Relaxed surfaces of TaVN (P4/nmm)

Miller indices refer to the conventional cell with roughly a = 3.1 Å, c = 7.4 Å. A slab's termination, or an adsorbate's site, needn't be the most stable one. Unless it was free, the lattice is the bulk crystal's, which may come from another functional.

A (001) slab with H added as an adsorbate (HN16Ta16V16), relaxed in RPBE with the first 24 atoms held:
49
Lattice="6.1669 0 0 0 6.1669 0 0 0 27.8973" pbc="T T F"
N 0.771 0.771 6.178
N 3.854 0.771 6.178
N 0.771 3.854 6.178
N 3.854 3.854 6.178
Ta 2.313 2.313 6.541
Ta 5.396 2.313 6.541
Ta 2.313 5.396 6.541
Ta 5.396 5.396 6.541
V 0.771 0.771 8.327
V 3.854 0.771 8.327
V 0.771 3.854 8.327
V 3.854 3.854 8.327
V 2.313 2.313 9.574
V 5.396 2.313 9.574
V 2.313 5.396 9.574
V 5.396 5.396 9.574
Ta 0.771 0.771 11.388
Ta 3.854 0.771 11.388
Ta 0.771 3.854 11.388
Ta 3.854 3.854 11.388
N 2.313 2.313 11.69
N 5.396 2.313 11.69
N 2.313 5.396 11.69
N 5.396 5.396 11.69
N 0.771 0.771 13.699
N 3.854 0.771 13.709
N 0.771 3.854 13.709
N 3.854 3.854 13.722
Ta 2.312 2.312 14.011
Ta 5.396 2.312 14.011
Ta 2.312 5.396 14.011
Ta 5.396 5.396 14.011
V 0.771 0.771 15.815
V 3.854 0.771 15.826
V 0.771 3.854 15.826
V 3.854 3.854 15.846
V 2.305 2.305 17.057
V 5.404 2.305 17.057
V 2.305 5.404 17.057
V 5.404 5.404 17.057
Ta 3.854 0.771 18.852
Ta 0.771 3.854 18.852
Ta 3.854 3.854 18.863
Ta 0.771 0.771 19.046
N 2.33 2.33 19.183
N 5.378 2.33 19.183
N 2.33 5.378 19.183
N 5.378 5.378 19.183
H 0.771 0.771 20.864

A (001) slab with S added as an adsorbate (N16STa16V16), relaxed in RPBE with the first 24 atoms held:
49
Lattice="6.1669 0 0 0 6.1669 0 0 0 27.8973" pbc="T T F"
N 0.771 0.771 6.178
N 3.854 0.771 6.178
N 0.771 3.854 6.178
N 3.854 3.854 6.178
Ta 2.313 2.313 6.541
Ta 5.396 2.313 6.541
Ta 2.313 5.396 6.541
Ta 5.396 5.396 6.541
V 0.771 0.771 8.327
V 3.854 0.771 8.327
V 0.771 3.854 8.327
V 3.854 3.854 8.327
V 2.313 2.313 9.574
V 5.396 2.313 9.574
V 2.313 5.396 9.574
V 5.396 5.396 9.574
Ta 0.771 0.771 11.388
Ta 3.854 0.771 11.388
Ta 0.771 3.854 11.388
Ta 3.854 3.854 11.388
N 2.313 2.313 11.69
N 5.396 2.313 11.69
N 2.313 5.396 11.69
N 5.396 5.396 11.69
N 0.771 0.771 13.692
N 3.854 0.771 13.712
N 0.771 3.854 13.712
N 3.854 3.854 13.717
Ta 2.315 2.315 14.006
Ta 5.394 2.315 14.006
Ta 2.315 5.394 14.006
Ta 5.393 5.393 14.006
V 0.77 0.77 15.802
V 3.854 0.771 15.832
V 0.771 3.854 15.832
V 3.854 3.854 15.836
V 2.3 2.3 17.052
V 5.408 2.3 17.052
V 2.3 5.408 17.052
V 5.408 5.408 17.052
Ta 3.854 3.854 18.829
Ta 3.853 0.771 18.853
Ta 0.771 3.853 18.853
N 2.324 2.324 19.131
N 5.384 2.324 19.131
N 2.324 5.384 19.131
N 5.384 5.384 19.131
Ta 0.77 0.77 19.465
S 0.77 0.77 21.681

A (001) slab with S added as an adsorbate (N16STa16V16), relaxed in RPBE with the first 24 atoms held:
49
Lattice="6.1669 0 0 0 6.1669 0 0 0 27.8973" pbc="T T F"
N 0.771 0.771 6.178
N 3.854 0.771 6.178
N 0.771 3.854 6.178
N 3.854 3.854 6.178
Ta 2.313 2.313 6.541
Ta 5.396 2.313 6.541
Ta 2.313 5.396 6.541
Ta 5.396 5.396 6.541
V 0.771 0.771 8.327
V 3.854 0.771 8.327
V 0.771 3.854 8.327
V 3.854 3.854 8.327
V 2.313 2.313 9.574
V 5.396 2.313 9.574
V 2.313 5.396 9.574
V 5.396 5.396 9.574
Ta 0.771 0.771 11.388
Ta 3.854 0.771 11.388
Ta 0.771 3.854 11.388
Ta 3.854 3.854 11.388
N 2.313 2.313 11.69
N 5.396 2.313 11.69
N 2.313 5.396 11.69
N 5.396 5.396 11.69
N 0.771 0.77 13.704
N 3.854 0.766 13.717
N 0.771 3.855 13.704
N 3.854 3.859 13.717
Ta 2.309 2.313 14.001
Ta 5.399 2.313 14.001
Ta 2.309 5.396 14.013
Ta 5.399 5.396 14.013
V 0.771 0.794 15.827
V 3.854 0.794 15.832
V 0.771 3.831 15.827
V 3.854 3.831 15.832
V 2.284 5.396 16.995
V 5.425 5.396 16.995
V 2.302 2.313 17.083
V 5.407 2.313 17.083
Ta 3.854 0.81 18.839
Ta 3.854 3.815 18.839
N 2.433 5.396 18.941
N 5.276 5.396 18.941
Ta 0.771 0.746 19.095
Ta 0.771 3.879 19.095
N 2.304 2.313 19.254
N 5.405 2.313 19.254
S 0.771 5.396 21.137
